Relaxed structures from a DFT study of Zn on Ga's site at the antiphase boundary on (110) in GaP (F-43m); after sliding sideways from the ideal structure

They can include metastable forms, forms that only their symmetry keeps from distorting, and reference structures, such as a clean host or a free molecule. Many lattices were held, and may come from another functional. Learned potentials proposed many of the starting structures, and made any amorphous part.

A periodic cell with the fault and a point defect at one site (107 Ga, 108 P and 1 Zn atoms, charge -1), relaxed in r2SCAN:
216
Lattice="0 10.9329 0 -11.5961 0 0 0 0 34.8195" pbc="T T T"
P -7.73 4.309 0.942
P -3.865 4.309 0.942
P 0.001 4.308 0.941
P -7.73 9.775 0.942
P -3.865 9.775 0.942
P 0.001 9.775 0.942
Ga -9.663 2.941 0.96
Ga -5.797 2.941 0.96
Ga -1.932 2.941 0.96
Ga -9.663 8.408 0.96
Ga -5.797 8.407 0.96
Ga -1.932 8.408 0.96
Ga -7.73 0.209 2.868
Ga -3.865 0.209 2.868
Ga 0.001 0.209 2.868
P -9.663 1.577 2.905
P -5.797 1.577 2.905
P -1.932 1.577 2.905
Ga -7.73 5.675 2.868
Ga -3.865 5.675 2.869
Ga 0.001 5.675 2.866
P -9.663 7.043 2.905
P -5.797 7.043 2.905
P -1.932 7.043 2.905
Ga -9.663 2.958 4.848
Ga -5.797 2.959 4.848
Ga -1.932 2.959 4.848
P -7.73 4.32 4.789
P -3.865 4.32 4.79
P 0.001 4.32 4.786
Ga -9.663 8.426 4.846
Ga -5.797 8.425 4.847
Ga -1.932 8.426 4.846
P -7.73 9.787 4.788
P -3.865 9.787 4.788
P 0.001 9.787 4.788
Ga -7.73 0.088 6.807
Ga -3.865 0.088 6.807
Ga 0.001 0.088 6.807
P -9.663 1.508 6.763
P -5.798 1.509 6.763
P -1.932 1.507 6.763
Ga -7.731 5.555 6.808
Ga -3.864 5.555 6.808
Ga 0 5.555 6.804
P -9.663 6.976 6.761
P -5.798 6.975 6.762
P -1.932 6.976 6.761
Ga 0 4.012 8.65
P -9.664 2.593 8.689
P -5.798 2.596 8.688
P -1.931 2.593 8.689
Ga -7.733 4.012 8.655
Ga -3.863 4.012 8.656
P -9.663 8.06 8.688
P -5.798 8.059 8.689
P -1.933 8.06 8.688
Ga -7.73 9.479 8.656
Ga -3.865 9.479 8.655
Ga 0 9.48 8.657
Ga -9.664 1.148 10.624
Ga -5.798 1.146 10.616
Ga -1.932 1.147 10.624
Ga -9.667 6.608 10.615
Ga -5.798 6.601 10.614
Ga -1.93 6.608 10.615
P -7.733 5.245 10.664
P -3.863 5.245 10.664
P 0 5.245 10.654
P -7.73 10.719 10.661
P -3.866 10.719 10.661
P 0 10.718 10.663
P -5.798 2.524 12.548
P -9.661 7.996 12.539
P -5.798 7.982 12.542
P -1.936 7.996 12.539
P -9.67 2.526 12.553
P -1.926 2.525 12.553
Ga -7.736 3.887 12.595
Ga -3.86 3.887 12.596
Ga 0 3.916 12.606
Ga -7.727 9.352 12.584
Ga -3.869 9.353 12.584
Ga 0 9.359 12.592
Ga -5.798 1.148 14.497
Ga -9.656 1.163 14.518
Ga -1.94 1.163 14.518
P -7.739 5.255 14.51
P -3.858 5.255 14.511
P -0.001 5.252 14.518
Ga -9.69 6.609 14.481
Ga -5.798 6.606 14.491
Ga -1.907 6.61 14.481
P -7.729 10.716 14.5
P -3.866 10.715 14.5
P 0 10.729 14.506
P -9.682 2.53 16.426
P -5.799 2.526 16.427
P -1.916 2.531 16.427
Ga -7.754 3.857 16.427
Ga -3.844 3.857 16.427
Zn -0.001 3.89 16.426
P -9.666 7.982 16.426
P -5.799 7.982 16.426
P -1.931 7.982 16.427
Ga -7.735 9.345 16.426
Ga -3.862 9.345 16.426
Ga 0 9.353 16.426
Ga -9.657 1.164 18.335
Ga -1.941 1.163 18.335
P -7.739 5.256 18.343
P -3.859 5.256 18.343
P -0.001 5.251 18.334
P 0 10.729 18.347
Ga -5.799 1.148 18.357
Ga -9.691 6.61 18.372
Ga -5.799 6.606 18.362
Ga -1.907 6.61 18.373
P -7.73 10.716 18.353
P -3.867 10.716 18.353
Ga -0.001 3.916 20.246
P -9.671 2.526 20.3
P -5.799 2.525 20.305
P -1.927 2.526 20.3
Ga -7.737 3.888 20.258
Ga -3.861 3.887 20.258
P -9.662 7.997 20.314
P -5.8 7.983 20.311
P -1.937 7.997 20.314
Ga -7.729 9.353 20.269
Ga -3.87 9.353 20.269
Ga -0.001 9.36 20.261
Ga -9.665 1.148 22.229
Ga -5.799 1.146 22.237
Ga -1.933 1.148 22.229
P -7.734 5.246 22.189
P -3.864 5.246 22.189
P -0.001 5.246 22.199
Ga -9.668 6.609 22.238
Ga -5.799 6.602 22.239
Ga -1.931 6.609 22.238
P -7.731 10.719 22.192
P -3.868 10.719 22.192
P -0.001 10.719 22.19
P -9.665 2.594 24.164
P -5.799 2.597 24.165
P -1.933 2.593 24.164
Ga -7.734 4.013 24.197
Ga -3.864 4.012 24.197
Ga -0.001 4.013 24.202
P -9.664 8.061 24.165
P -5.799 8.059 24.164
P -1.934 8.061 24.165
Ga -7.731 9.479 24.197
Ga -3.867 9.479 24.197
Ga -0.001 9.48 24.195
Ga -7.731 0.089 26.045
Ga -3.866 0.089 26.045
Ga -0.001 0.089 26.045
Ga -7.732 5.556 26.044
Ga -3.865 5.556 26.044
Ga -0.001 5.556 26.048
P -9.664 1.508 26.09
P -5.799 1.509 26.09
P -1.934 1.508 26.09
P -9.664 6.977 26.092
P -5.799 6.976 26.09
P -1.933 6.977 26.092
Ga -9.664 2.96 28.004
Ga -5.798 2.96 28.004
Ga -1.933 2.959 28.004
Ga -9.664 8.427 28.006
Ga -5.799 8.426 28.005
Ga -1.933 8.427 28.006
P -7.731 4.321 28.062
P -3.866 4.321 28.063
P -0.001 4.32 28.066
P -7.731 9.787 28.064
P -3.866 9.787 28.064
P -0.001 9.787 28.064
P -9.663 1.578 29.947
P -5.798 1.578 29.947
P -1.933 1.578 29.947
P -9.664 7.044 29.947
P -5.798 7.044 29.947
P -1.933 7.044 29.947
Ga -7.731 0.21 29.984
Ga -3.866 0.21 29.984
Ga 0 0.21 29.984
Ga -7.731 5.676 29.983
Ga -3.865 5.676 29.984
Ga 0 5.676 29.985
Ga -9.663 2.942 31.891
Ga -5.798 2.942 31.891
Ga -1.933 2.942 31.891
P -7.731 4.309 31.91
P -3.865 4.309 31.91
P 0 4.309 31.911
Ga -9.663 8.408 31.891
Ga -5.798 8.408 31.891
Ga -1.933 8.409 31.891
P -7.73 9.776 31.91
P -3.865 9.776 31.91
P 0 9.776 31.91
Ga -7.73 0.208 33.836
Ga -3.865 0.208 33.836
Ga 0.001 0.208 33.836
P -9.663 1.577 33.835
P -5.798 1.578 33.835
P -1.932 1.577 33.835
Ga -7.73 5.675 33.836
Ga -3.865 5.675 33.836
Ga 0.001 5.675 33.836
P -9.663 7.044 33.835
P -5.798 7.044 33.835
P -1.932 7.044 33.835
